Relaxed surfaces of AcPd2Si2 (I4/mmm)

Miller indices refer to the conventional cell with roughly a = 4.3 Å, c = 10.0 Å. A slab's termination, or an adsorbate's site, needn't be the most stable one. Unless it was free, the lattice is the bulk crystal's, which may come from another functional.

A (103) slab (3 Ac, 6 Pd and 6 Si atoms), relaxed in RPBE:
15
Lattice="4.4465 0 0 -2.2232 8.3532 0 0 0 22.4925" pbc="T T F"
Pd 2.224 1.43 8.224
Si 0.001 7.342 8.433
Ac 2.223 4.873 8.522
Si 0.001 2.344 8.854
Pd 2.224 8.132 9.137
Pd 0.001 6.275 10.694
Si -0.001 3.769 10.902
Ac 2.223 1.253 11.246
Si 2.224 7.09 11.59
Pd 2.222 4.583 11.798
Pd -0.001 2.726 13.355
Si -0.001 0.161 13.639
Ac 0 5.985 13.97
Si 2.222 3.517 14.059
Pd 2.223 1.075 14.269

A (103) slab with H added as an adsorbate (6 Ac, 1 H, 12 Pd and 12 Si atoms), relaxed in RPBE with the first 16 atoms held:
31
Lattice="2.2232 8.3532 0 -8.8929 0 0 0 0 22.4925" pbc="T T F"
Pd -6.669 1.43 6.974
Pd -2.223 1.43 6.974
Si -4.445 7.342 7.183
Si 0.001 7.342 7.183
Ac -6.67 4.873 7.272
Ac -2.223 4.873 7.272
Si -4.446 2.344 7.604
Si 0.001 2.344 7.604
Pd -6.669 8.132 7.887
Pd -2.222 8.132 7.887
Pd -4.446 6.275 9.444
Pd 0.001 6.275 9.444
Si -4.447 3.769 9.652
Si -0.001 3.769 9.652
Ac -6.67 1.253 9.996
Ac -2.223 1.253 9.996
Si -6.67 7.079 10.345
Si -2.22 7.096 10.33
Pd -2.227 4.587 10.549
Pd -6.664 4.572 10.551
Pd -4.449 2.768 12.139
Pd 0.003 2.756 12.14
Si -4.448 0.177 12.356
Si -0.006 0.176 12.383
Ac -4.475 6.041 12.73
Ac 0.022 6.019 12.724
Si -6.67 3.537 12.8
Si -2.223 3.517 12.784
Pd -6.668 1.096 13.036
Pd -2.233 1.082 13.002
H -6.681 4.795 13.85

A (103) slab with CO added as an adsorbate (6 Ac, 1 C, 1 O, 12 Pd and 12 Si atoms), relaxed in RPBE with the first 16 atoms held:
32
Lattice="2.2232 8.3532 0 -8.8929 0 0 0 0 22.4925" pbc="T T F"
Pd -6.669 1.43 6.974
Pd -2.223 1.43 6.974
Si -4.445 7.342 7.183
Si 0.001 7.342 7.183
Ac -6.67 4.873 7.272
Ac -2.223 4.873 7.272
Si -4.446 2.344 7.604
Si 0.001 2.344 7.604
Pd -6.669 8.132 7.887
Pd -2.222 8.132 7.887
Pd -4.446 6.275 9.444
Pd 0.001 6.275 9.444
Si -4.447 3.769 9.652
Si -0.001 3.769 9.652
Ac -6.67 1.253 9.996
Ac -2.223 1.253 9.996
Si -6.664 7.087 10.333
Si -2.229 7.092 10.321
Pd -6.678 4.567 10.591
Pd -2.218 4.571 10.574
Pd -4.481 2.77 12.036
Pd 0.033 2.761 12.051
Si -4.469 0.217 12.293
Si 0.02 0.172 12.327
Si -6.672 3.51 12.793
Si -2.222 3.481 12.846
Ac -4.375 6.049 12.826
Ac -0.085 6.069 12.823
Pd -2.221 1.047 12.981
Pd -6.681 1.085 13.022
C -2.222 4.763 14.025
O -2.232 5.851 14.673
